Relaxed structures: P4/mmm BaNb4O6(001) on P21/m Ir4Si5(001)

6 cells of BaNb4O6(001) on 5 of Ir4Si5(001), with [110] along [100]; the film is strained by +1.8% and −0.3% in the plane and −0.4% along its normal. The learned potential PET-MAD placed the film on the substrate, for up to three pairs of terminations. DFT then relaxed up to 6 Å on each side of the interface, with the rest of the substrate held and the rest of the film rigid, and the same atoms of each slab alone.

The interface (12 Ba, 40 Ir, 48 Nb, 72 O and 50 Si atoms), relaxed in r2SCAN+rVV10:
222
Lattice="0 5.8932 0 -18.0573 0 0 0 0 40.32" pbc="T T F"
Si -15.349 0.498 6.584
Si -11.737 0.498 6.584
Si -8.126 0.498 6.584
Si -4.514 0.498 6.584
Si -0.903 0.498 6.584
Ir -17.155 4.96 6.94
Ir -13.544 4.96 6.94
Ir -9.932 4.96 6.94
Ir -6.321 4.96 6.94
Ir -2.71 4.96 6.94
Ir -15.351 2.453 8.006
Ir -11.739 2.453 8.006
Ir -8.128 2.453 8.006
Ir -4.516 2.453 8.006
Ir -0.905 2.453 8.006
Si -17.156 0.923 8.354
Si -13.545 0.923 8.354
Si -9.933 0.923 8.354
Si -6.322 0.923 8.354
Si -2.71 0.923 8.354
Si -17.154 4.141 9.105
Si -13.542 4.141 9.105
Si -9.931 4.141 9.105
Si -6.319 4.141 9.105
Si -2.708 4.141 9.105
Si -15.348 1.442 10.12
Si -11.736 1.442 10.12
Si -8.125 1.442 10.12
Si -4.513 1.442 10.12
Si -0.902 1.442 10.12
Ir -17.155 0.126 10.689
Ir -13.543 0.126 10.689
Ir -9.932 0.126 10.689
Ir -6.32 0.126 10.689
Ir -2.709 0.126 10.689
Ir -15.351 3.705 10.732
Ir -11.739 3.705 10.732
Ir -8.128 3.705 10.732
Ir -4.516 3.705 10.732
Ir -0.905 3.705 10.732
Si -17.154 2.413 11.802
Si -13.543 2.413 11.802
Si -9.931 2.413 11.802
Si -6.32 2.413 11.802
Si -2.709 2.413 11.802
Si -15.338 5.291 12.585
Si -11.754 5.286 12.573
Si -8.1 5.308 12.582
Si -4.505 5.266 12.61
Si -0.926 5.289 12.603
Ir -9.942 0.681 13.441
Ir -8.096 3.039 13.426
Ir -17.152 0.677 13.457
Ir -13.538 0.691 13.501
Ir -6.289 0.688 13.503
Ir -2.729 0.681 13.53
Ir -15.321 3.042 13.479
Ir -11.766 3.037 13.458
Ir -0.941 3.026 13.463
Ir -4.5 3.041 13.565
Si -17.157 4.302 14.34
Si -9.932 4.304 14.312
Si -13.538 4.346 14.435
Si -6.313 4.339 14.426
Si -2.716 4.345 14.479
Si -11.727 1.355 15.14
Si -8.165 1.363 15.097
Si -0.9 1.304 15.16
Si -15.311 1.352 15.153
Si -4.504 1.312 15.264
Ir -8.151 3.566 16.128
Ir -9.938 0.046 16.17
Ir -17.089 0.053 16.192
Ir -0.902 3.542 16.166
Ir -15.353 3.561 16.233
Ir -11.694 3.563 16.188
Ir -13.5 0.082 16.32
Ir -6.444 0.103 16.305
Ir -2.675 0.094 16.426
Ir -4.483 3.577 16.386
Si -17.155 2.273 16.889
Si -9.914 2.252 16.894
Si -13.511 2.361 16.906
Si -6.371 2.365 16.895
Si -2.655 2.324 16.98
Si -15.315 5.394 17.64
Si -11.646 5.35 17.629
Si -0.552 5.125 17.724
Si -8.342 5.218 17.666
Si -4.679 5.505 17.693
Nb -13.339 0.833 19.346
Nb -10.27 3.395 19.278
O -8.636 5.048 19.331
O -11.688 5.148 19.32
O -15.032 5.2 19.318
O -5.436 5.318 19.336
Nb -7.109 0.844 19.429
O -11.785 2.117 19.409
O -8.701 2.086 19.444
O -14.84 2.164 19.425
Nb -16.384 3.417 19.382
O -17.982 4.945 19.358
Nb -1.43 0.718 19.545
O -17.893 2.02 19.482
O -2.787 2.16 19.504
O -5.712 2.272 19.466
Nb -4.173 3.585 19.531
O -2.734 5.043 19.581
O -10.26 0.665 21.427
O -13.287 3.638 21.397
Nb -14.796 5.097 21.442
Nb -11.777 5.099 21.442
O -16.308 0.655 21.474
Nb -17.788 2.155 21.532
Nb -14.817 2.156 21.497
Nb -11.758 2.161 21.481
Nb -8.768 2.167 21.496
Nb -5.738 2.187 21.548
O -7.247 3.655 21.468
Nb -17.812 5.075 21.482
Nb -8.727 5.12 21.455
Nb -5.746 5.132 21.479
O -4.25 0.698 21.583
Nb -2.758 2.159 21.61
O -1.245 3.614 21.572
Nb -2.739 5.101 21.605
Nb -13.275 0.674 23.47
Nb -7.279 0.689 23.497
Nb -1.228 0.673 23.536
Nb -16.28 3.634 23.496
Nb -10.276 3.641 23.478
Nb -4.263 3.648 23.543
O -14.78 5.103 23.542
O -11.775 5.107 23.543
O -17.776 2.146 23.631
O -14.77 2.161 23.593
O -11.779 2.16 23.581
O -8.778 2.166 23.603
O -5.78 2.18 23.635
O -17.781 5.103 23.585
O -8.773 5.111 23.555
O -5.764 5.122 23.578
O -2.745 2.159 23.679
O -2.745 5.105 23.696
Ba -16.289 0.685 25.579
O -13.282 0.685 25.58
Ba -10.27 0.685 25.579
O -7.263 0.685 25.58
Ba -4.251 0.685 25.579
O -1.244 0.685 25.58
O -16.291 3.631 25.58
Ba -13.28 3.632 25.579
O -10.272 3.631 25.58
Ba -7.26 3.632 25.579
O -4.253 3.631 25.58
Ba -1.241 3.632 25.579
O -17.795 2.158 27.555
O -14.785 2.159 27.553
O -11.776 2.158 27.555
O -8.766 2.159 27.553
O -5.757 2.158 27.555
O -2.747 2.159 27.553
O -17.795 5.106 27.553
O -14.785 5.104 27.555
O -11.776 5.106 27.553
O -8.766 5.104 27.555
O -5.757 5.106 27.553
O -2.747 5.104 27.555
Nb -13.281 0.684 27.651
Nb -7.262 0.684 27.651
Nb -1.243 0.684 27.651
Nb -16.291 3.631 27.651
Nb -10.272 3.631 27.651
Nb -4.253 3.631 27.651
O -16.294 0.683 29.681
O -10.275 0.683 29.681
O -4.256 0.683 29.681
Nb -17.788 2.166 29.654
Nb -14.784 2.155 29.654
Nb -11.769 2.166 29.654
Nb -8.765 2.155 29.654
Nb -5.75 2.166 29.654
Nb -2.746 2.155 29.654
O -13.284 3.63 29.681
O -7.265 3.63 29.681
O -1.246 3.63 29.681
Nb -17.794 5.102 29.654
Nb -14.779 5.113 29.654
Nb -11.775 5.102 29.654
Nb -8.76 5.113 29.654
Nb -5.756 5.102 29.654
Nb -2.741 5.113 29.654
Nb -13.281 0.687 31.682
Nb -7.262 0.687 31.682
Nb -1.243 0.687 31.682
Nb -16.291 3.634 31.682
Nb -10.272 3.634 31.682
Nb -4.253 3.634 31.682
O -17.798 2.158 31.78
O -14.784 2.161 31.78
O -11.779 2.158 31.78
O -8.765 2.161 31.78
O -5.76 2.158 31.78
O -2.746 2.161 31.78
O -17.794 5.108 31.78
O -14.788 5.105 31.78
O -11.775 5.108 31.78
O -8.769 5.105 31.78
O -5.755 5.108 31.78
O -2.75 5.105 31.78
Ba -16.286 0.689 33.592
Ba -10.267 0.689 33.592
Ba -4.248 0.689 33.592
Ba -13.277 3.636 33.592
Ba -7.258 3.636 33.592
Ba -1.239 3.636 33.592
O -13.296 0.678 33.711
O -7.276 0.678 33.711
O -1.257 0.678 33.711
O -16.305 3.625 33.711
O -10.286 3.625 33.711
O -4.267 3.625 33.711

The strained slab of P4/mmm BaNb4O6(001) alone (12 Ba, 48 Nb and 72 O atoms), relaxed in r2SCAN+rVV10:
132
Lattice="0 5.8932 0 -18.0573 0 0 0 0 28" pbc="T T F"
O -17.793 2.117 6.873
O -14.783 2.118 6.874
O -11.774 2.117 6.873
O -8.764 2.118 6.874
O -5.755 2.117 6.873
O -2.745 2.118 6.874
O -17.793 5.064 6.874
O -14.783 5.064 6.873
O -11.774 5.064 6.874
O -8.764 5.064 6.873
O -5.754 5.064 6.874
O -2.745 5.064 6.873
Nb -13.278 0.646 6.986
Nb -7.259 0.646 6.986
Nb -1.24 0.646 6.986
Nb -16.288 3.593 6.986
Nb -10.269 3.593 6.986
Nb -4.25 3.593 6.986
Nb -17.794 2.117 8.919
Nb -14.785 2.12 8.92
Nb -11.775 2.117 8.919
Nb -8.766 2.12 8.92
Nb -5.755 2.117 8.919
Nb -2.747 2.12 8.92
Nb -17.794 5.067 8.92
Nb -14.784 5.064 8.919
Nb -11.775 5.067 8.92
Nb -8.765 5.064 8.919
Nb -5.756 5.067 8.92
Nb -2.746 5.064 8.919
O -16.288 0.645 8.972
O -10.269 0.645 8.972
O -4.25 0.645 8.972
O -13.278 3.592 8.972
O -7.259 3.592 8.972
O -1.24 3.592 8.972
Nb -13.278 0.645 10.967
Nb -7.259 0.645 10.967
Nb -1.24 0.645 10.967
Nb -16.288 3.591 10.967
Nb -10.269 3.591 10.967
Nb -4.25 3.591 10.967
O -17.793 2.119 11.054
O -14.783 2.118 11.054
O -11.774 2.119 11.054
O -8.764 2.118 11.054
O -5.755 2.119 11.054
O -2.744 2.118 11.054
O -17.792 5.065 11.054
O -14.783 5.065 11.054
O -11.773 5.065 11.054
O -8.764 5.065 11.054
O -5.754 5.065 11.054
O -2.745 5.065 11.054
Ba -16.288 0.645 13.014
O -13.281 0.644 13.014
Ba -10.269 0.645 13.014
O -7.262 0.644 13.014
Ba -4.25 0.645 13.014
O -1.242 0.644 13.014
O -16.29 3.591 13.014
Ba -13.278 3.591 13.014
O -10.271 3.591 13.014
Ba -7.259 3.591 13.014
O -4.252 3.591 13.014
Ba -1.24 3.591 13.014
O -17.794 2.118 14.99
O -14.784 2.119 14.988
O -11.774 2.118 14.99
O -8.765 2.119 14.988
O -5.755 2.118 14.99
O -2.746 2.119 14.988
O -17.794 5.066 14.988
O -14.784 5.064 14.99
O -11.774 5.066 14.988
O -8.765 5.064 14.99
O -5.755 5.066 14.988
O -2.746 5.064 14.99
Nb -13.28 0.644 15.086
Nb -7.261 0.644 15.086
Nb -1.242 0.644 15.086
Nb -16.29 3.591 15.086
Nb -10.27 3.591 15.086
Nb -4.251 3.591 15.086
O -16.293 0.643 17.116
O -10.273 0.643 17.116
O -4.254 0.643 17.116
Nb -17.787 2.126 17.089
Nb -14.783 2.115 17.089
Nb -11.768 2.126 17.089
Nb -8.764 2.115 17.089
Nb -5.749 2.126 17.089
Nb -2.745 2.115 17.089
O -13.283 3.589 17.116
O -7.264 3.589 17.116
O -1.245 3.589 17.116
Nb -17.793 5.061 17.089
Nb -14.778 5.073 17.089
Nb -11.774 5.061 17.089
Nb -8.758 5.073 17.089
Nb -5.754 5.061 17.089
Nb -2.739 5.073 17.089
Nb -13.28 0.647 19.117
Nb -7.261 0.647 19.117
Nb -1.242 0.647 19.117
Nb -16.29 3.593 19.117
Nb -10.271 3.593 19.117
Nb -4.251 3.593 19.117
O -17.797 2.118 19.215
O -14.783 2.121 19.215
O -11.777 2.118 19.215
O -8.764 2.121 19.215
O -5.758 2.118 19.215
O -2.744 2.121 19.215
O -17.792 5.068 19.215
O -14.787 5.065 19.215
O -11.773 5.068 19.215
O -8.768 5.065 19.215
O -5.754 5.068 19.215
O -2.749 5.065 19.215
Ba -16.285 0.649 21.027
Ba -10.266 0.649 21.027
Ba -4.247 0.649 21.027
Ba -13.275 3.596 21.027
Ba -7.256 3.596 21.027
Ba -1.237 3.596 21.027
O -13.294 0.638 21.146
O -7.275 0.638 21.146
O -1.256 0.638 21.146
O -16.304 3.585 21.146
O -10.285 3.585 21.146
O -4.265 3.585 21.146

The interface (12 Ba, 40 Ir, 48 Nb, 72 O and 50 Si atoms), relaxed in r2SCAN+rVV10:
222
Lattice="0 5.8932 0 -18.0573 0 0 0 0 40.96" pbc="T T F"
Si -17.156 4.235 6.782
Si -13.545 4.235 6.782
Si -9.933 4.235 6.782
Si -6.322 4.235 6.782
Si -2.71 4.235 6.782
Si -15.35 1.398 7.665
Si -11.739 1.398 7.665
Si -8.127 1.398 7.665
Si -4.516 1.398 7.665
Si -0.904 1.398 7.665
Ir -17.158 0.121 8.317
Ir -13.546 0.121 8.317
Ir -9.935 0.121 8.317
Ir -6.324 0.121 8.317
Ir -2.712 0.121 8.317
Ir -15.349 3.676 8.251
Ir -11.738 3.676 8.251
Ir -8.126 3.676 8.251
Ir -4.515 3.676 8.251
Ir -0.903 3.676 8.251
Si -17.154 2.403 9.338
Si -13.543 2.403 9.338
Si -9.931 2.403 9.338
Si -6.32 2.403 9.338
Si -2.708 2.403 9.338
Si -15.349 5.306 10.12
Si -11.738 5.306 10.12
Si -8.126 5.306 10.12
Si -4.515 5.306 10.12
Si -0.903 5.306 10.12
Ir -15.349 3.052 11.033
Ir -11.738 3.052 11.033
Ir -8.126 3.052 11.033
Ir -4.515 3.052 11.033
Ir -0.903 3.052 11.033
Ir -17.157 0.7 11.056
Ir -13.545 0.7 11.056
Ir -9.934 0.7 11.056
Ir -6.322 0.7 11.056
Ir -2.711 0.7 11.056
Si -17.154 4.336 11.941
Si -13.543 4.336 11.941
Si -9.931 4.336 11.941
Si -6.32 4.336 11.941
Si -2.709 4.336 11.941
Si -15.349 1.319 12.706
Si -11.737 1.319 12.706
Si -8.126 1.319 12.706
Si -4.514 1.319 12.706
Si -0.903 1.319 12.706
Ir -17.149 0.02 13.829
Ir -13.543 0.02 13.792
Ir -9.937 0.02 13.828
Ir -4.514 3.542 13.797
Ir -15.375 3.59 13.845
Ir -11.712 3.59 13.845
Ir -6.312 5.885 13.758
Ir -2.716 5.885 13.757
Ir -8.128 3.557 13.888
Ir -0.901 3.556 13.89
Si -6.325 2.232 14.394
Si -2.704 2.232 14.394
Si -13.543 2.301 14.39
Si -17.153 2.261 14.464
Si -9.933 2.262 14.462
Si -4.514 5.37 15.347
Si -15.336 5.482 15.436
Si -11.749 5.483 15.436
Si -8.16 5.523 15.364
Si -0.87 5.524 15.364
Si -4.516 2.682 16.062
Si -8.055 2.587 16.22
Si -0.973 2.581 16.224
Si -15.408 2.92 16.193
Si -11.679 2.917 16.193
Ir -6.245 1.025 16.473
Ir -2.787 1.025 16.471
Ir -13.544 1.322 16.475
Ir -17.063 1.318 16.668
Ir -10.019 1.318 16.663
Ir -7.561 4.513 17.405
Ir -1.47 4.511 17.402
Ir -4.516 4.5 17.497
Si -13.543 3.265 17.717
Ir -15.411 4.799 17.652
Ir -11.678 4.796 17.651
Si -17.387 3.426 18.019
Si -9.703 3.424 18.02
Si -6.1 2.797 18.067
Si -2.933 2.795 18.068
O -17.833 2.887 19.728
O -9.258 2.88 19.728
O -6.109 2.625 19.801
O -2.932 2.626 19.8
Nb -4.524 1.012 19.884
Nb -16.472 1.171 19.864
Nb -10.624 1.169 19.87
O -15.07 5.576 19.898
O -12.027 5.576 19.898
O -15.028 2.61 19.998
O -12.07 2.609 20
Nb -13.55 4.145 19.988
Nb -7.626 4.338 19.982
Nb -1.415 4.343 19.978
O -6.038 5.601 19.991
O -3.006 5.603 19.99
O -9.034 5.739 19.969
O -0.005 5.741 19.968
Nb -18.05 2.712 21.922
Nb -9.049 2.709 21.924
Nb -6.027 2.68 21.927
Nb -3.01 2.683 21.926
O -13.549 1.188 22.036
O -7.544 1.241 21.983
O -1.497 1.242 21.982
Nb -15.047 2.663 22.005
Nb -12.051 2.665 22.005
O -4.52 4.15 21.96
O -16.552 4.164 22.012
O -10.546 4.163 22.014
Nb -15.068 5.628 22.017
Nb -12.03 5.628 22.016
Nb -18.026 5.674 22.034
Nb -9.074 5.674 22.034
Nb -6.016 5.651 22.04
Nb -3.022 5.651 22.039
Nb -16.556 1.234 24.01
Nb -10.543 1.234 24.011
Nb -4.52 1.235 23.995
O -9.042 2.705 24.038
O -6.029 2.698 24.039
O -3.011 2.697 24.038
O 0 2.706 24.037
Nb -13.55 4.156 24.013
Nb -7.537 4.162 23.988
Nb -1.504 4.162 23.987
O -15.055 2.694 24.128
O -12.045 2.694 24.128
O -15.056 5.636 24.11
O -12.043 5.636 24.11
O -6.027 5.642 24.129
O -3.013 5.642 24.129
O -9.03 5.654 24.127
O -0.011 5.654 24.127
O -16.561 1.22 26.068
Ba -13.549 1.221 26.067
O -10.542 1.22 26.068
Ba -7.53 1.221 26.067
O -4.522 1.22 26.068
Ba -1.51 1.221 26.067
Ba -16.558 4.168 26.067
O -13.551 4.167 26.068
Ba -10.539 4.168 26.067
O -7.532 4.167 26.068
Ba -4.52 4.168 26.067
O -1.513 4.167 26.068
O -15.055 2.694 28.044
O -12.045 2.695 28.042
O -9.035 2.694 28.044
O -6.026 2.695 28.042
O -3.016 2.694 28.044
O -0.007 2.695 28.042
O -15.055 5.642 28.042
O -12.045 5.64 28.044
O -9.035 5.642 28.042
O -6.026 5.64 28.044
O -3.016 5.642 28.042
O -0.007 5.64 28.044
Nb -16.56 1.22 28.139
Nb -10.541 1.22 28.139
Nb -4.522 1.22 28.139
Nb -13.55 4.167 28.139
Nb -7.531 4.167 28.139
Nb -1.512 4.167 28.139
Nb -15.048 2.702 30.142
Nb -12.044 2.691 30.142
Nb -9.029 2.702 30.142
Nb -6.025 2.691 30.142
Nb -3.01 2.702 30.142
Nb -0.006 2.691 30.142
Nb -15.054 5.638 30.142
Nb -12.039 5.649 30.142
Nb -9.034 5.638 30.142
Nb -6.02 5.649 30.142
Nb -3.015 5.638 30.142
Nb 0 5.649 30.142
O -13.554 1.219 30.169
O -7.534 1.219 30.169
O -1.515 1.219 30.169
O -16.563 4.165 30.169
O -10.544 4.165 30.169
O -4.525 4.165 30.169
Nb -16.56 1.223 32.17
Nb -10.541 1.223 32.17
Nb -4.522 1.223 32.17
Nb -13.551 4.169 32.17
Nb -7.532 4.169 32.17
Nb -1.512 4.169 32.17
O -15.057 2.694 32.268
O -12.044 2.697 32.269
O -9.038 2.694 32.268
O -6.024 2.697 32.269
O -3.019 2.694 32.268
O -0.005 2.697 32.269
O -15.053 5.644 32.269
O -12.048 5.641 32.268
O -9.034 5.644 32.269
O -6.029 5.641 32.268
O -3.015 5.644 32.269
O -0.01 5.641 32.268
Ba -13.546 1.225 34.08
Ba -7.527 1.225 34.08
Ba -1.508 1.225 34.08
Ba -16.555 4.172 34.08
Ba -10.536 4.172 34.08
Ba -4.517 4.172 34.08
O -16.574 1.214 34.199
O -10.555 1.214 34.199
O -4.536 1.214 34.199
O -13.565 4.161 34.199
O -7.546 4.161 34.199
O -1.526 4.161 34.199

The interface (12 Ba, 40 Ir, 48 Nb, 72 O and 50 Si atoms), relaxed in r2SCAN+rVV10:
222
Lattice="0 5.8932 0 -18.0573 0 0 0 0 40.32" pbc="T T F"
Ir -15.347 2.473 6.542
Ir -11.735 2.473 6.542
Ir -8.124 2.473 6.542
Ir -4.512 2.473 6.542
Ir -0.901 2.473 6.542
Si -17.151 0.921 6.628
Si -13.54 0.921 6.628
Si -9.928 0.921 6.628
Si -6.317 0.921 6.628
Si -2.705 0.921 6.628
Si -17.147 4.216 7.343
Si -13.536 4.216 7.343
Si -9.924 4.216 7.343
Si -6.313 4.216 7.343
Si -2.701 4.216 7.343
Si -15.344 1.401 8.504
Si -11.732 1.401 8.504
Si -8.121 1.401 8.504
Si -4.509 1.401 8.504
Si -0.898 1.401 8.504
Ir -17.151 0.095 9.065
Ir -13.54 0.095 9.065
Ir -9.928 0.095 9.065
Ir -6.316 0.095 9.065
Ir -2.705 0.095 9.065
Ir -15.347 3.705 9.109
Ir -11.735 3.705 9.109
Ir -8.124 3.705 9.109
Ir -4.512 3.705 9.109
Ir -0.901 3.705 9.109
Si -17.151 2.422 10.133
Si -13.54 2.422 10.133
Si -9.928 2.422 10.133
Si -6.316 2.422 10.133
Si -2.705 2.422 10.133
Si -15.348 5.288 10.924
Si -11.736 5.288 10.924
Si -8.125 5.288 10.924
Si -4.513 5.288 10.924
Si -0.902 5.288 10.924
Ir -17.154 0.685 11.826
Ir -13.543 0.685 11.826
Ir -9.931 0.685 11.826
Ir -6.32 0.685 11.826
Ir -2.709 0.685 11.826
Ir -15.349 3.047 11.845
Ir -11.737 3.047 11.845
Ir -8.126 3.047 11.845
Ir -4.514 3.047 11.845
Ir -0.903 3.047 11.845
Si -17.149 4.329 12.721
Si -13.54 4.324 12.722
Si -9.934 4.32 12.724
Si -6.32 4.323 12.719
Si -2.707 4.335 12.744
Si -15.321 1.321 13.502
Si -11.744 1.319 13.488
Si -8.151 1.298 13.502
Si -4.51 1.311 13.524
Si -0.89 1.303 13.507
Ir -17.104 0.027 14.525
Ir -13.527 0.012 14.531
Ir -9.965 0.002 14.535
Ir -6.332 0.001 14.519
Ir -2.719 0.024 14.561
Ir -11.749 3.586 14.638
Ir -0.841 3.634 14.622
Ir -15.315 3.596 14.691
Ir -8.17 3.578 14.699
Ir -4.524 3.588 14.76
Si -2.638 2.325 15.142
Si -13.5 2.235 15.21
Si -10.001 2.23 15.212
Si -17.145 2.261 15.181
Si -6.348 2.257 15.183
Si -15.302 5.507 16.243
Si -8.211 5.479 16.218
Si -11.767 5.311 16.284
Si -0.784 5.388 16.293
Si -4.557 5.469 16.303
Si -4.481 2.424 16.94
Si -8.21 2.618 16.892
Si -15.296 2.669 16.877
Si -11.773 2.856 17.042
Si -0.704 2.932 17.032
Ir -6.415 0.976 17.146
Ir -2.424 1.231 17.105
Ir -17.101 1.017 17.189
Ir -13.446 0.964 17.205
Ir -10.113 0.976 17.204
Nb -11.856 4.992 18.992
Nb -0.02 5.044 19.087
O -13.343 0.707 19.348
Nb -14.989 2.342 19.331
O -10.396 0.694 19.356
O -16.584 0.758 19.376
O -7.239 0.782 19.401
Nb -8.729 2.348 19.355
O -13.434 3.711 19.389
O -10.304 3.71 19.402
O -16.522 3.758 19.436
Nb -5.76 5.182 19.449
O -1.439 0.658 19.518
Nb -2.924 2.212 19.543
O -4.349 3.713 19.502
O -1.478 3.687 19.517
O -7.274 3.768 19.49
O -4.339 0.74 19.555
Nb -16.402 0.792 21.416
Nb -13.418 0.784 21.385
Nb -10.371 0.789 21.392
O -11.894 2.243 21.393
Nb -13.425 3.696 21.442
O -14.916 5.195 21.42
Nb -7.377 0.783 21.463
Nb -1.363 0.757 21.524
O -17.918 2.237 21.492
Nb -16.402 3.702 21.488
Nb -10.366 3.7 21.451
Nb -7.38 3.715 21.525
O -8.878 5.2 21.466
Nb -4.372 0.752 21.585
O -5.868 2.242 21.57
Nb -4.354 3.708 21.565
Nb -1.364 3.687 21.557
O -2.857 5.172 21.601
Nb -11.895 5.197 23.444
O -13.39 0.765 23.52
O -10.408 0.77 23.529
Nb -14.887 2.234 23.456
Nb -8.907 2.235 23.479
Nb -2.847 2.232 23.538
Nb -17.889 5.191 23.506
Nb -5.892 5.185 23.53
O -16.391 0.761 23.551
O -7.4 0.759 23.584
O -1.336 0.766 23.645
O -16.391 3.715 23.601
O -13.388 3.716 23.564
O -10.402 3.716 23.573
O -7.394 3.713 23.633
O -4.372 0.763 23.68
O -4.373 3.704 23.661
O -1.339 3.711 23.659
Ba -17.906 2.24 25.571
O -14.899 2.239 25.571
Ba -11.887 2.24 25.571
O -8.88 2.239 25.571
Ba -5.868 2.24 25.571
O -2.861 2.239 25.571
O -17.909 5.186 25.571
Ba -14.897 5.186 25.571
O -11.889 5.186 25.571
Ba -8.877 5.186 25.571
O -5.87 5.186 25.571
Ba -2.858 5.186 25.571
O -16.402 0.766 27.547
O -13.393 0.767 27.545
O -10.383 0.766 27.547
O -7.374 0.767 27.545
O -4.364 0.766 27.547
O -1.355 0.767 27.545
O -16.402 3.714 27.545
O -13.393 3.713 27.547
O -10.383 3.714 27.545
O -7.374 3.713 27.547
O -4.364 3.714 27.545
O -1.355 3.713 27.547
Nb -14.899 2.239 27.642
Nb -8.879 2.239 27.642
Nb -2.86 2.239 27.642
Nb -17.908 5.186 27.642
Nb -11.889 5.186 27.642
Nb -5.87 5.186 27.642
Nb -16.396 0.774 29.646
Nb -13.392 0.763 29.646
Nb -10.377 0.774 29.646
Nb -7.373 0.763 29.646
Nb -4.358 0.774 29.646
Nb -1.354 0.763 29.646
Nb -16.401 3.71 29.646
Nb -13.387 3.721 29.646
Nb -10.382 3.71 29.646
Nb -7.367 3.721 29.646
Nb -4.363 3.71 29.646
Nb -1.348 3.721 29.646
O -17.911 2.238 29.673
O -11.892 2.238 29.673
O -5.873 2.238 29.673
O -14.901 5.184 29.673
O -8.882 5.184 29.673
O -2.863 5.184 29.673
Nb -14.899 2.242 31.674
Nb -8.879 2.242 31.674
Nb -2.86 2.242 31.674
Nb -17.908 5.188 31.674
Nb -11.889 5.188 31.674
Nb -5.87 5.188 31.674
O -16.405 0.766 31.771
O -13.392 0.769 31.772
O -10.386 0.766 31.771
O -7.372 0.769 31.772
O -4.367 0.766 31.771
O -1.353 0.769 31.772
O -16.401 3.716 31.772
O -13.396 3.713 31.771
O -10.382 3.716 31.772
O -7.377 3.713 31.771
O -4.363 3.716 31.772
O -1.358 3.713 31.771
Ba -17.903 2.244 33.584
Ba -11.884 2.244 33.584
Ba -5.865 2.244 33.584
Ba -14.894 5.191 33.584
Ba -8.875 5.191 33.584
Ba -2.856 5.191 33.584
O -14.913 2.233 33.703
O -8.893 2.233 33.703
O -2.874 2.233 33.703
O -17.922 5.18 33.703
O -11.903 5.18 33.703
O -5.884 5.18 33.703
